Relaxed point defects in Sc2Mo3O12 (Pbcn)

Each is one defect in a periodic cell, named by the atoms that it adds and removes. Nearby atoms may have rearranged, and its site needn't be the most stable one. Unless it was free, the lattice is the bulk crystal's, which may come from another functional.

Sc in place of one O atom (Mo12O47Sc9, charge +2, atomic moments summing to 0.9 μB), loosely relaxed in r2SCAN:
68
Lattice="0 9.5914 0 0 0 9.6862 13.296 0 0" pbc="T T T"
O 10.148 2.982 0.318
Sc 5.04 7.281 0.273
Sc 1.595 2.274 0.468
O 13.032 3.158 0.495
O 6.969 7.928 0.607
O 8.441 0.762 0.758
O 11.351 5.465 0.967
Mo 8.53 8.618 1.028
O 1.02 0.471 1.16
O 7.373 3.58 1.153
Mo 11.492 3.729 1.177
O 5.407 5.654 1.51
O 12.156 8.231 1.472
O 4.392 8.393 1.941
O 2.129 2.844 2.325
Mo 6.558 4.608 2.325
Mo 0.022 9.199 2.355
O 8.871 8.278 2.72
O 11.497 3.356 2.9
O 7.724 5.613 3.164
O 1.045 8.129 3.306
O 12.515 0.771 3.409
O 5.654 3.606 3.481
Mo 4.696 8.657 3.661
O 4.588 0.793 4.049
Mo 1.937 3.579 3.961
O 6.294 8.062 4.05
O 2.01 5.296 4.273
Sc 8.217 7.248 4.437
Sc 11.9 2.34 4.699
O 3.522 7.798 4.659
O 9.887 1.817 4.89
O 10.059 6.431 4.954
Sc 1.598 7.166 5.04
Sc 5.142 2.493 5.062
O 0.812 2.697 5.253
O 12.887 6.595 5.371
O 7.014 1.765 5.466
O 8.595 8.952 5.622
O 11.572 4.085 5.744
Mo 8.615 1.097 5.882
Mo 11.4 5.834 5.921
O 7.374 6.133 6.005
O 1.063 8.889 6.172
O 12.098 1.033 6.353
O 5.38 4.071 6.41
Sc 2.176 2.7 6.798
O 3.985 1.678 6.856
O 2.071 6.328 6.957
Mo 6.581 5.123 7.199
Mo 0.029 0.189 7.26
O 8.916 1.442 7.58
O 11.165 6.219 7.628
O 7.777 4.12 8.021
O 1.14 1.418 8.069
O 5.734 6.144 8.354
O 12.535 8.724 8.396
Mo 4.675 1.109 8.487
O 2.042 3.912 8.473
Mo 1.889 5.763 8.591
O 6.267 1.741 8.727
O 4.677 8.966 8.652
O 0.332 6.22 9.205
Sc 8.255 2.485 9.292
Sc 11.639 7.113 9.453
O 3.118 6.469 9.6
O 3.59 1.794 9.668
O 9.763 7.893 9.674

Sc in place of one O atom (Mo12O47Sc9, charge +4, atomic moments summing to 0.9 μB), loosely relaxed in r2SCAN:
68
Lattice="0 9.5914 0 0 0 9.6862 13.296 0 0" pbc="T T T"
O 9.733 7.852 0.088
O 10.031 3.161 0.228
Sc 1.51 2.444 0.31
Sc 5.03 7.209 0.338
O 12.937 3.189 0.512
O 6.926 7.933 0.629
O 11.397 5.6 0.794
O 8.533 0.684 1.005
Mo 11.394 3.882 1.088
O 1.158 0.683 1.184
Mo 8.503 8.517 1.16
O 12.28 8.414 1.305
O 7.159 3.205 1.441
O 5.414 5.422 1.395
O 2.336 3.272 2.072
O 4.334 8.079 2.083
Mo 0.042 9.405 2.275
Mo 6.36 4.398 2.424
O 11.241 3.573 2.821
O 8.732 8.016 2.839
O 12.401 0.993 3.201
O 7.53 5.358 3.256
O 0.972 8.371 3.349
Mo 2.988 4.013 3.525
O 5.028 3.712 3.614
Mo 4.675 8.557 3.736
O 4.76 0.749 3.856
O 2.249 5.514 3.971
O 6.191 7.837 4.223
Sc 11.466 2.348 4.482
Sc 8.086 7.032 4.572
O 3.437 7.954 4.809
O 9.7 1.554 4.934
O 9.971 6.352 5.001
Sc 1.5 7.261 4.998
O 2.955 2.941 5.099
Sc 5.065 2.224 5.155
O 12.865 6.53 5.2
O 6.951 1.745 5.658
O 11.56 4.026 5.673
O 8.34 8.767 5.798
Mo 11.404 5.786 5.853
Mo 8.48 0.907 6.041
O 12.446 1.348 6.031
O 7.132 5.619 5.97
O 1.073 8.891 6.246
O 4.206 1.215 6.827
O 4.903 3.784 6.804
O 2.124 6.33 6.83
Mo 0.119 0.43 7.158
Sc 2.878 2.9 7.15
Mo 6.314 4.874 7.324
O 11.262 6.258 7.543
O 8.886 1.281 7.704
O 1.309 1.617 7.943
O 7.451 3.907 8.24
O 5.682 6.14 8.335
O 12.396 9.118 8.252
O 1.961 4.095 8.538
Mo 1.855 5.94 8.507
Mo 4.711 0.958 8.56
O 6.351 1.376 8.878
O 4.395 8.914 9.014
O 0.33 6.537 9.065
O 3.583 2.138 9.289
Sc 11.652 7.326 9.311
Sc 8.23 2.305 9.447
O 3.109 6.54 9.543

Sc in place of one O atom (Mo12O47Sc9, charge -2, atomic moments summing to 0.9 μB), loosely relaxed in r2SCAN:
68
Lattice="0 9.5914 0 0 0 9.6862 13.296 0 0" pbc="T T T"
O 10.133 3.055 0.009
O 2.122 4.289 0.145
O 3.1 6.636 0.148
O 9.876 7.943 0.146
Sc 5.098 7.223 0.31
Sc 1.544 2.344 0.353
O 12.884 3.016 0.68
O 11.424 5.498 0.813
O 7.05 7.79 0.804
O 8.418 0.75 0.865
O 7.494 3.739 1.084
Mo 11.333 3.755 1.082
O 12.629 8.249 1.202
Mo 8.587 8.604 1.166
O 5.068 5.383 1.617
O 1.219 0.798 1.701
Sc 3.02 5.28 1.671
O 4.398 8.138 2.104
Mo 6.577 4.536 2.395
Mo 0.034 9.292 2.433
O 10.896 3.39 2.758
O 8.944 8.366 2.884
O 12.044 0.668 3.158
O 7.743 5.661 3.2
O 2.12 5.693 3.495
O 5.872 3.532 3.686
O 0.838 8.321 3.654
O 0.185 3.143 3.827
Mo 4.736 8.606 3.77
O 4.666 0.764 3.913
Mo 1.817 3.834 3.986
O 6.341 8.048 4.199
Sc 11.679 2.34 4.408
Sc 8.249 7.152 4.447
O 3.194 3.08 4.781
O 10.165 6.402 4.83
O 3.547 7.852 4.835
O 9.807 1.647 4.973
Sc 1.675 6.998 5.148
Sc 5.072 2.379 5.196
O 12.967 6.336 5.411
O 6.985 1.515 5.56
O 11.395 3.964 5.73
O 8.643 8.754 5.802
O 12.628 1.219 5.942
Mo 11.386 5.722 5.898
Mo 8.577 0.905 6.006
O 7.424 6.114 6.074
O 5.504 3.992 6.477
O 1.196 8.686 6.475
O 2.278 5.883 6.714
O 4.35 1.311 6.847
Mo 0.085 0.244 7.205
Mo 6.669 5.052 7.256
O 11.007 6.182 7.555
O 8.885 1.285 7.694
O 7.922 4.054 7.97
O 12.136 8.927 8.05
O 0.931 1.33 8.348
Mo 1.919 5.808 8.512
O 5.824 6.004 8.491
Mo 4.694 1.054 8.569
O 0.252 6.459 8.752
O 6.248 1.842 8.913
O 4.832 8.89 8.889
Sc 8.171 2.439 9.343
Sc 11.756 7.19 9.27
O 3.467 1.761 9.665

Sc in place of one Mo atom (Mo11O48Sc9, charge -3), loosely relaxed in r2SCAN:
68
Lattice="0 9.5914 0 0 0 9.6862 13.296 0 0" pbc="T T T"
O 10.123 3.084 0.083
O 9.779 7.878 0.137
Sc 1.623 2.483 0.42
Sc 5.02 7.129 0.393
O 12.885 3.163 0.78
O 6.994 7.902 0.823
O 8.514 0.744 0.93
O 11.334 5.569 0.919
O 7.47 3.53 1.209
Mo 11.317 3.821 1.173
Mo 8.567 8.594 1.188
O 12.502 8.248 1.256
O 1.118 0.776 1.612
O 2.42 3.526 1.718
O 5.497 5.571 1.699
O 4.323 8.249 1.999
Mo 6.735 4.558 2.439
Mo 13.203 9.392 2.42
O 10.849 3.506 2.827
O 8.956 8.298 2.879
O 11.897 0.794 3.046
O 7.966 5.604 3.149
Sc 1.961 3.901 3.592
O 6.022 3.585 3.692
O 0.663 8.526 3.74
Mo 4.76 8.622 3.679
O 4.985 0.759 3.829
O 1.893 5.844 3.864
O 0.209 3.084 3.959
O 6.288 7.813 4.071
Sc 11.842 2.443 4.438
Sc 8.252 7.189 4.523
O 3.27 3.077 4.804
O 3.52 8.104 4.79
O 9.77 1.706 4.965
O 10.143 6.526 4.984
Sc 1.593 7.177 5.093
Sc 4.942 2.443 5.16
O 7.049 1.714 5.678
O 12.917 6.469 5.716
O 8.491 8.821 5.745
O 11.359 4.051 5.788
Mo 8.591 0.99 6.02
O 12.418 1.178 6.029
Mo 11.348 5.779 6.052
O 7.442 6.013 6.054
O 5.464 3.995 6.593
O 1.201 8.846 6.57
O 4.451 1.158 6.797
O 2.324 6.188 6.861
Mo 13.243 0.241 7.275
Mo 6.681 5.019 7.299
O 8.995 1.281 7.733
O 10.931 6.075 7.746
O 7.906 3.995 8.045
O 12.045 8.762 8.067
Mo 4.756 0.892 8.496
O 0.663 1.295 8.464
Mo 1.923 5.74 8.499
O 5.934 6.032 8.532
O 1.844 3.997 8.581
O 4.835 8.738 8.788
O 6.3 1.65 8.94
O 0.339 6.408 8.925
Sc 8.255 2.367 9.327
O 3.463 1.578 9.442
Sc 11.731 7.189 9.35
O 3.185 6.384 9.575

Sc in place of one Mo atom (Mo11O48Sc9, charge -2, atomic moments summing to 0.8 μB), loosely relaxed in r2SCAN:
68
Lattice="0 9.5914 0 0 0 9.6862 13.296 0 0" pbc="T T T"
O 10.128 3.07 0.071
O 9.796 7.881 0.153
Sc 1.605 2.472 0.361
Sc 5.043 7.121 0.383
O 12.884 3.141 0.795
O 7.003 7.88 0.822
O 8.506 0.736 0.931
O 11.344 5.554 0.9
O 7.475 3.528 1.213
Mo 11.312 3.808 1.161
Mo 8.568 8.588 1.195
O 12.512 8.257 1.265
O 1.167 0.755 1.572
O 2.379 3.489 1.741
O 5.481 5.553 1.702
O 4.341 8.241 2
Mo 6.73 4.55 2.44
Mo 13.255 9.392 2.402
O 10.837 3.499 2.822
O 8.951 8.299 2.889
O 11.996 0.854 3.042
O 7.959 5.602 3.148
Sc 2.02 3.872 3.612
O 6.016 3.573 3.694
O 0.717 8.538 3.731
Mo 4.761 8.603 3.678
O 4.962 0.739 3.849
O 1.786 5.806 3.928
O 0.189 3.172 3.967
O 6.286 7.807 4.077
Sc 11.741 2.43 4.435
Sc 8.245 7.175 4.522
O 3.27 3.032 4.825
O 3.506 8.03 4.764
O 9.78 1.702 4.971
O 10.146 6.521 4.993
Sc 4.979 2.421 5.17
Sc 1.591 7.261 5.17
O 7.05 1.706 5.681
O 11.45 4.071 5.742
O 12.925 6.536 5.677
O 8.49 8.816 5.749
Mo 8.589 0.977 6.027
O 12.408 1.181 5.991
Mo 11.378 5.801 6.034
O 7.444 5.996 6.048
O 5.455 3.982 6.587
O 1.198 8.873 6.585
O 4.471 1.123 6.782
O 2.318 6.217 6.873
Mo 13.214 0.265 7.265
Mo 6.676 5.005 7.293
O 8.988 1.265 7.733
O 10.983 6.07 7.732
O 7.899 3.98 8.041
O 12.035 8.783 8.059
O 0.605 1.348 8.444
Mo 4.749 0.891 8.491
Mo 1.923 5.771 8.518
O 5.924 6.023 8.521
O 1.832 4.028 8.604
O 4.816 8.744 8.808
O 6.286 1.651 8.945
O 0.349 6.454 8.943
Sc 8.239 2.362 9.335
O 3.434 1.603 9.4
Sc 11.722 7.192 9.359
O 3.177 6.399 9.602

Mo in place of one O atom (Mo13O47Sc8, charge +2, atomic moments summing to 1.7 μB), loosely relaxed in r2SCAN:
68
Lattice="0 9.5914 0 0 0 9.6862 13.296 0 0" pbc="T T T"
O 3.318 6.464 0.042
O 3.618 2.41 0.18
O 9.915 3.355 0.233
O 9.79 7.809 0.188
Sc 5.077 7.502 0.289
Sc 1.266 2.248 0.449
O 12.599 2.703 0.437
Mo 3.422 4.505 0.571
O 6.993 7.987 0.775
O 8.603 0.753 0.873
O 11.699 5.444 0.877
Mo 11.356 3.746 1.14
Mo 8.594 8.618 1.194
O 7.444 3.403 1.324
O 1.22 0.467 1.47
O 12.311 8.229 1.452
O 5.154 5.041 1.636
O 4.462 8.163 2.138
O 1.07 3.066 2.516
Mo 6.632 4.424 2.477
Mo 0.008 9.249 2.474
O 11.178 3.412 2.87
O 8.919 8.333 2.9
Mo 2.372 4.133 2.99
O 7.664 5.747 3.013
O 12.268 0.846 3.271
O 1.797 5.634 3.687
O 0.847 8.302 3.684
Mo 4.721 8.556 3.846
O 6.225 3.428 3.857
O 3.531 3.336 4.041
O 4.613 0.704 4.136
O 6.32 8 4.275
Sc 8.248 7.156 4.514
Sc 11.491 2.249 4.577
O 3.533 7.714 4.839
O 9.62 1.672 4.95
O 10.103 6.374 5.016
Sc 5.02 2.428 5.234
Sc 1.587 7.101 5.195
O 12.935 6.405 5.529
O 11.51 3.951 5.745
O 6.832 1.488 5.787
O 8.545 8.76 5.84
Mo 11.402 5.701 6.003
O 7.406 5.994 6.04
Mo 8.464 0.903 6.069
O 12.56 1.247 6.08
O 1.162 8.689 6.5
O 5.34 4.073 6.556
O 2.252 5.952 6.918
O 4.132 1.622 7.034
Mo 0.081 0.235 7.286
Mo 6.564 5.106 7.298
O 8.907 1.298 7.725
O 11.153 6.079 7.708
O 7.708 4.052 8.119
O 12.186 8.912 8.202
O 1.083 1.223 8.367
O 5.801 6.198 8.478
Mo 1.881 5.859 8.628
Mo 4.554 1.327 8.707
O 6.225 1.725 8.917
O 0.45 6.709 9.124
O 4.383 9.189 9.054
O 1.678 4.07 9.193
Sc 8.222 2.419 9.345
Sc 11.706 7.215 9.411

Mo in place of one O atom (Mo13O47Sc8, charge +4, atomic moments summing to 1.8 μB), loosely relaxed in r2SCAN:
68
Lattice="0 9.5914 0 0 0 9.6862 13.296 0 0" pbc="T T T"
O 10.057 3.33 0.13
O 3.225 6.194 0.113
Sc 1.234 2.211 0.213
O 3.533 2.442 0.161
O 9.779 7.958 0.18
Sc 5.089 7.479 0.266
O 12.809 3.038 0.684
O 6.958 8.012 0.658
Mo 3.496 4.31 0.789
O 11.572 5.648 0.856
O 8.517 0.816 0.963
Mo 11.345 3.935 1.147
O 12.525 8.414 1.112
Mo 8.528 8.668 1.191
O 7.506 3.524 1.284
O 1.286 0.77 1.583
O 4.972 4.795 1.858
O 4.515 7.98 2.142
Mo 0.016 9.355 2.352
Mo 6.665 4.34 2.551
O 11.017 3.615 2.844
O 8.795 8.281 2.877
O 12.123 0.817 3.092
O 7.561 5.71 3.116
Mo 2.169 3.901 3.358
O 0.655 3.095 3.494
O 0.79 8.308 3.534
O 6.367 3.234 3.847
O 1.99 5.568 3.793
Mo 4.749 8.497 3.841
O 4.719 0.659 4.051
O 3.438 3.143 4.28
Sc 11.622 2.371 4.41
O 6.297 7.923 4.387
Sc 8.261 7.171 4.603
O 3.493 7.787 4.841
O 10.096 6.292 4.939
O 9.762 1.75 4.987
Sc 1.532 7.19 5.068
Sc 5.156 2.296 5.261
O 12.941 6.436 5.459
O 11.614 3.955 5.73
O 6.961 1.45 5.819
O 8.724 8.785 5.808
O 12.606 1.22 5.857
Mo 11.418 5.696 5.94
Mo 8.627 0.927 6.071
O 7.396 6.028 6.154
O 1.155 8.688 6.428
O 5.392 4 6.516
O 2.243 6.046 6.894
Mo 0.01 0.227 7.111
O 4.217 1.519 7.059
Mo 6.545 5.057 7.335
O 11.142 6.087 7.642
O 9.02 1.292 7.753
O 12.056 8.931 7.957
O 7.702 4.009 8.132
O 0.969 1.241 8.243
Mo 1.848 5.873 8.554
O 5.688 6.04 8.576
Mo 4.582 1.294 8.732
O 0.414 6.737 8.876
O 6.227 1.69 8.998
O 1.763 4.153 9.098
O 4.332 9.18 9.107
Sc 8.326 2.415 9.329
Sc 11.594 7.313 9.262

Mo in place of one O atom (Mo13O47Sc8, charge +6), loosely relaxed in r2SCAN:
68
Lattice="0 9.5914 0 0 0 9.6862 13.296 0 0" pbc="T T T"
Sc 1.077 2.249 0.062
O 3.778 2.606 0.207
O 10.196 3.364 0.158
O 3.215 6.127 0.17
Sc 5.194 7.517 0.278
O 9.827 8.074 0.281
Mo 3.52 4.334 0.736
O 7.018 8.042 0.695
O 12.998 3.4 0.812
O 12.689 8.571 0.915
O 8.517 0.893 1.04
O 11.481 5.816 0.956
Mo 11.385 4.094 1.215
O 7.588 3.545 1.299
Mo 8.555 8.746 1.285
O 1.306 1.035 1.6
O 4.935 4.713 1.726
O 4.527 7.915 2.13
Mo 0.045 9.475 2.254
Mo 6.734 4.332 2.552
O 12.074 0.86 2.943
O 11.039 3.729 2.891
O 8.764 8.331 2.971
O 7.631 5.656 3.168
Mo 2.01 3.74 3.405
O 0.771 8.385 3.436
O 0.515 3.007 3.801
O 6.281 3.228 3.79
O 1.915 5.421 3.766
Mo 4.723 8.43 3.846
O 4.715 0.593 4.092
O 3.323 3.057 4.297
Sc 11.568 2.367 4.395
O 6.247 7.813 4.405
Sc 8.259 7.182 4.693
O 3.428 7.701 4.78
O 9.715 1.682 4.901
Sc 1.433 7.196 4.937
O 10.063 6.26 5.02
Sc 5.157 2.241 5.272
O 12.931 6.335 5.449
O 12.537 1.081 5.71
O 6.958 1.487 5.833
O 11.521 3.886 5.785
O 8.671 8.782 5.894
Mo 11.395 5.635 5.984
Mo 8.624 0.934 6.068
O 7.359 6.014 6.229
O 1.115 8.6 6.393
O 5.391 3.946 6.552
O 2.258 6.039 6.835
Mo 13.222 0.146 7.001
O 4.241 1.474 7.079
Mo 6.519 5.022 7.389
O 9.11 1.357 7.714
O 11.167 6.041 7.693
O 11.96 8.862 7.826
O 0.792 1.228 8.157
O 7.687 4.001 8.201
Mo 1.87 5.875 8.471
Mo 4.709 1.292 8.722
O 5.624 5.975 8.656
O 0.402 6.632 8.793
O 6.368 1.611 8.894
O 1.971 4.122 9.072
Sc 11.545 7.367 9.243
O 4.38 9.22 9.152
Sc 8.483 2.425 9.318

Mo in place of one O atom (Mo13O47Sc8, charge -2), loosely relaxed in r2SCAN:
68
Lattice="0 9.5914 0 0 0 9.6862 13.296 0 0" pbc="T T T"
O 9.789 7.875 0.045
O 10.068 3.316 0.072
Sc 1.646 2.469 0.293
Sc 5.089 7.209 0.347
O 12.896 3.126 0.507
O 7.013 8.045 0.636
O 8.69 0.783 0.939
O 11.532 5.67 0.933
Mo 11.422 3.921 1.051
Mo 8.611 8.618 1.113
O 1.469 0.606 1.266
O 7.386 3.42 1.294
O 12.268 8.795 1.348
O 5.593 5.636 1.638
O 2.146 3.362 1.995
O 4.328 8.26 1.983
Mo 0.412 9.406 2.436
Mo 6.618 4.477 2.48
O 11.152 3.505 2.75
O 8.882 8.148 2.797
O 1.11 7.952 3.174
O 7.87 5.384 3.34
O 12.454 0.825 3.549
O 5.608 3.534 3.586
Mo 4.709 8.454 3.69
Mo 1.883 3.431 3.799
O 4.897 0.577 4.037
O 6.256 7.679 3.999
Sc 11.615 2.497 4.501
O 1.443 5.098 4.468
Sc 8.183 7.136 4.508
Mo 0.875 1.411 4.564
O 3.51 7.652 4.693
O 9.745 1.744 4.938
O 2.81 2.116 4.93
Sc 1.521 7.034 5.022
Sc 4.811 2.348 5.148
O 10.012 6.624 5.226
O 6.954 1.86 5.571
O 12.818 6.825 5.599
O 8.291 8.924 5.631
O 11.516 4.231 5.685
O 1.22 9.129 5.859
Mo 8.46 1.061 5.954
O 12.668 1.623 6.098
Mo 11.39 5.947 6.109
O 7.337 5.994 6.055
O 5.213 4.051 6.416
O 4.532 1.292 6.925
O 2.144 6.446 6.981
Mo 0.183 0.345 7.181
Mo 6.473 4.997 7.219
O 8.868 1.326 7.657
O 11.209 6.151 7.834
O 12.295 8.809 7.926
O 7.611 3.922 8.042
O 1.202 1.212 8.304
O 5.758 6.073 8.415
Mo 4.765 1.001 8.634
Mo 1.91 5.902 8.636
O 1.788 4.145 8.687
O 4.581 8.855 8.898
O 6.398 1.486 9.07
O 0.454 6.662 9.264
Sc 8.252 2.408 9.365
Sc 11.855 7.531 9.549
O 3.649 1.973 9.582
O 3.252 6.392 9.662

Mo in place of one O atom (Mo13O47Sc8, charge +3, atomic moments summing to 2.7 μB), loosely relaxed in r2SCAN:
68
Lattice="0 9.5914 0 0 0 9.6862 13.296 0 0" pbc="T T T"
O 3.252 6.403 0.049
O 3.588 2.331 0.247
O 9.942 3.392 0.199
O 9.737 7.779 0.201
Sc 1.269 2.215 0.374
O 12.668 2.833 0.369
Sc 5.091 7.469 0.352
Mo 3.63 4.404 0.638
O 6.963 8.011 0.82
O 8.637 0.748 0.902
O 11.698 5.516 0.855
Mo 11.38 3.812 1.096
Mo 8.579 8.619 1.232
O 1.195 0.468 1.373
O 7.507 3.371 1.404
O 12.293 8.254 1.358
O 5.253 5.101 1.671
O 4.411 8.141 2.161
O 1.174 3.082 2.432
Mo 13.272 9.267 2.392
Mo 6.707 4.408 2.545
O 11.212 3.453 2.818
O 8.899 8.33 2.934
Mo 2.43 4.116 3.05
O 7.751 5.701 3.093
O 12.25 0.872 3.184
O 0.823 8.309 3.59
O 1.84 5.627 3.692
O 6.218 3.426 3.904
Mo 4.705 8.548 3.864
O 4.622 0.697 4.146
O 3.516 3.306 4.149
O 6.299 7.97 4.284
Sc 11.431 2.255 4.51
Sc 8.239 7.165 4.578
O 9.577 1.663 4.926
O 3.503 7.736 4.861
O 10.101 6.374 5.007
Sc 1.532 7.169 5.123
Sc 5.047 2.382 5.294
O 12.938 6.384 5.492
O 11.489 3.935 5.699
O 6.829 1.457 5.845
O 8.559 8.752 5.901
O 12.485 1.241 6.013
Mo 11.401 5.682 5.969
Mo 8.475 0.899 6.1
O 7.38 5.999 6.102
O 1.101 8.721 6.439
O 5.325 4.048 6.59
O 2.211 6.065 6.926
O 4.16 1.583 7.102
Mo 0.021 0.264 7.226
Mo 6.532 5.092 7.34
O 8.939 1.324 7.742
O 11.151 6.054 7.678
O 7.666 4.044 8.177
O 12.145 8.937 8.162
O 1.04 1.277 8.282
O 5.722 6.154 8.529
Mo 1.879 5.897 8.609
Mo 4.573 1.267 8.767
O 6.232 1.682 9.011
O 0.422 6.709 8.988
O 1.865 4.143 9.127
O 4.381 9.128 9.083
Sc 11.615 7.241 9.343
Sc 8.251 2.414 9.374

Mo in place of one O atom (Mo13O47Sc8, charge +1, atomic moments summing to 0.9 μB), loosely relaxed in r2SCAN:
68
Lattice="0 9.5914 0 0 0 9.6862 13.296 0 0" pbc="T T T"
O 3.278 6.493 0.139
O 3.624 2.381 0.161
O 9.928 3.285 0.215
O 9.782 7.795 0.178
Sc 5.027 7.526 0.27
O 12.607 2.701 0.417
Sc 1.308 2.287 0.533
Mo 3.387 4.473 0.675
O 8.561 0.727 0.845
O 6.977 7.952 0.766
O 11.665 5.425 0.858
Mo 11.358 3.717 1.127
Mo 8.573 8.594 1.178
O 7.477 3.406 1.326
O 1.229 0.459 1.507
O 12.326 8.204 1.452
O 5.149 4.962 1.668
O 4.471 8.179 2.14
O 0.995 3.085 2.502
Mo 6.653 4.408 2.49
Mo 0.007 9.236 2.487
O 11.168 3.391 2.859
Mo 2.371 4.133 2.918
O 8.909 8.329 2.886
O 7.653 5.766 3.012
O 12.242 0.825 3.269
O 1.843 5.672 3.707
O 0.83 8.308 3.716
Mo 4.73 8.571 3.847
O 6.316 3.41 3.884
O 3.582 3.352 3.992
O 4.631 0.719 4.115
O 6.328 8.01 4.283
Sc 8.245 7.162 4.51
Sc 11.52 2.247 4.576
O 9.628 1.713 4.943
O 3.545 7.759 4.858
O 10.104 6.38 5.005
Sc 4.976 2.47 5.19
Sc 1.617 7.037 5.174
O 12.932 6.411 5.556
O 11.514 3.957 5.737
O 6.833 1.494 5.771
O 8.559 8.78 5.815
Mo 8.465 0.926 6.048
Mo 11.398 5.705 6.004
O 12.582 1.257 6.086
O 7.409 6.016 6.055
O 5.338 4.1 6.537
O 1.171 8.69 6.508
O 4.112 1.65 7
O 2.308 5.98 6.97
Mo 0.099 0.233 7.3
Mo 6.549 5.124 7.301
O 8.899 1.314 7.708
O 11.127 6.071 7.707
O 7.687 4.07 8.132
O 12.19 8.895 8.201
O 1.076 1.207 8.408
O 5.766 6.212 8.47
Mo 4.543 1.337 8.672
Mo 1.91 5.857 8.677
O 6.218 1.734 8.902
O 4.374 9.185 9.005
O 0.434 6.672 9.114
O 1.704 4.063 9.187
Sc 8.201 2.414 9.335
Sc 11.717 7.208 9.408

Mo in place of one O atom (Mo13O47Sc8, charge +5, atomic moments summing to 0.9 μB), loosely relaxed in r2SCAN:
68
Lattice="0 9.5914 0 0 0 9.6862 13.296 0 0" pbc="T T T"
O 10.119 3.341 0.126
O 3.224 6.207 0.087
Sc 1.226 2.192 0.162
O 3.545 2.486 0.175
Sc 5.129 7.536 0.236
O 9.773 7.983 0.206
O 6.967 8.083 0.647
O 12.896 3.138 0.716
Mo 3.477 4.36 0.739
O 11.582 5.694 0.866
O 8.558 0.856 1.004
O 12.535 8.467 1.051
Mo 11.384 3.979 1.154
Mo 8.538 8.707 1.221
O 7.576 3.524 1.305
O 1.287 0.821 1.584
O 4.916 4.587 1.77
O 4.535 7.916 2.129
Mo 13.294 9.39 2.317
Mo 6.704 4.285 2.564
O 11.046 3.66 2.848
O 8.763 8.279 2.903
O 12.094 0.843 3.043
O 7.54 5.674 3.137
Mo 2.137 3.857 3.398
O 0.756 8.321 3.494
O 0.638 3.061 3.622
O 6.38 3.189 3.846
O 1.978 5.518 3.832
Mo 4.741 8.467 3.831
O 4.731 0.632 4.049
O 3.433 3.129 4.293
Sc 11.594 2.374 4.402
O 6.27 7.87 4.4
Sc 8.258 7.17 4.637
O 3.463 7.772 4.809
O 10.075 6.265 4.945
O 9.731 1.734 4.952
Sc 1.481 7.22 5.021
Sc 5.161 2.249 5.292
O 12.929 6.407 5.446
O 11.586 3.932 5.749
O 12.572 1.181 5.809
O 6.956 1.433 5.846
O 8.727 8.774 5.825
Mo 11.403 5.675 5.942
Mo 8.631 0.916 6.069
O 7.386 6.029 6.194
O 1.133 8.666 6.423
O 5.411 3.977 6.529
O 2.226 6.051 6.871
Mo 13.275 0.217 7.077
O 4.217 1.533 7.081
Mo 6.548 5.041 7.366
O 11.142 6.082 7.643
O 9.063 1.291 7.741
O 12.028 8.936 7.936
O 0.934 1.262 8.19
O 7.716 4.003 8.157
Mo 1.832 5.916 8.52
O 5.678 6.004 8.631
Mo 4.609 1.331 8.75
O 0.402 6.765 8.839
O 6.26 1.7 9.003
O 4.32 9.229 9.131
O 1.842 4.186 9.158
Sc 11.557 7.333 9.246
Sc 8.403 2.405 9.312

Mo in place of one O atom (Mo13O47Sc8, charge -1, atomic moments summing to 0.9 μB), loosely relaxed in r2SCAN:
68
Lattice="0 9.5914 0 0 0 9.6862 13.296 0 0" pbc="T T T"
O 10.054 3.313 0.049
O 9.793 7.864 0.051
Sc 1.626 2.469 0.288
Sc 5.097 7.207 0.344
O 12.873 3.092 0.517
O 7.017 8.046 0.64
O 8.698 0.775 0.929
O 11.531 5.64 0.933
Mo 11.4 3.894 1.044
Mo 8.617 8.613 1.114
O 1.438 0.618 1.286
O 7.391 3.408 1.301
O 12.259 8.785 1.37
O 5.607 5.622 1.633
O 2.158 3.41 1.984
O 4.338 8.247 1.989
Mo 0.375 9.413 2.442
Mo 6.624 4.468 2.478
O 11.117 3.469 2.738
O 8.891 8.147 2.796
O 1.093 7.983 3.189
O 7.883 5.367 3.328
O 12.475 0.823 3.578
O 5.62 3.533 3.595
Mo 4.723 8.442 3.692
Mo 1.856 3.515 3.761
O 4.922 0.563 4.043
O 6.259 7.646 3.992
Mo 0.926 1.462 4.537
Sc 11.609 2.502 4.5
O 1.4 5.126 4.491
Sc 8.195 7.124 4.502
O 3.502 7.664 4.688
O 2.854 2.176 4.814
O 9.764 1.723 4.948
Sc 1.511 7.089 5.064
Sc 4.866 2.329 5.159
O 10.01 6.62 5.243
O 6.972 1.859 5.59
O 12.809 6.841 5.609
O 8.287 8.914 5.629
O 11.527 4.235 5.673
O 1.209 9.151 5.856
Mo 8.474 1.044 5.959
O 12.719 1.635 6.045
O 7.338 5.975 6.047
Mo 11.393 5.946 6.116
O 5.214 4.043 6.417
O 4.501 1.273 6.913
O 2.155 6.459 7.002
Mo 0.163 0.347 7.195
Mo 6.474 4.993 7.215
O 8.878 1.301 7.661
O 11.226 6.151 7.845
O 12.285 8.815 7.943
O 7.609 3.918 8.035
O 1.186 1.231 8.304
O 5.761 6.075 8.401
Mo 4.746 0.997 8.627
O 1.761 4.156 8.701
Mo 1.913 5.911 8.654
O 4.555 8.858 8.914
O 6.383 1.474 9.055
O 0.469 6.69 9.286
Sc 8.242 2.394 9.357
Sc 11.852 7.503 9.549
O 3.632 1.968 9.574
O 3.264 6.371 9.681
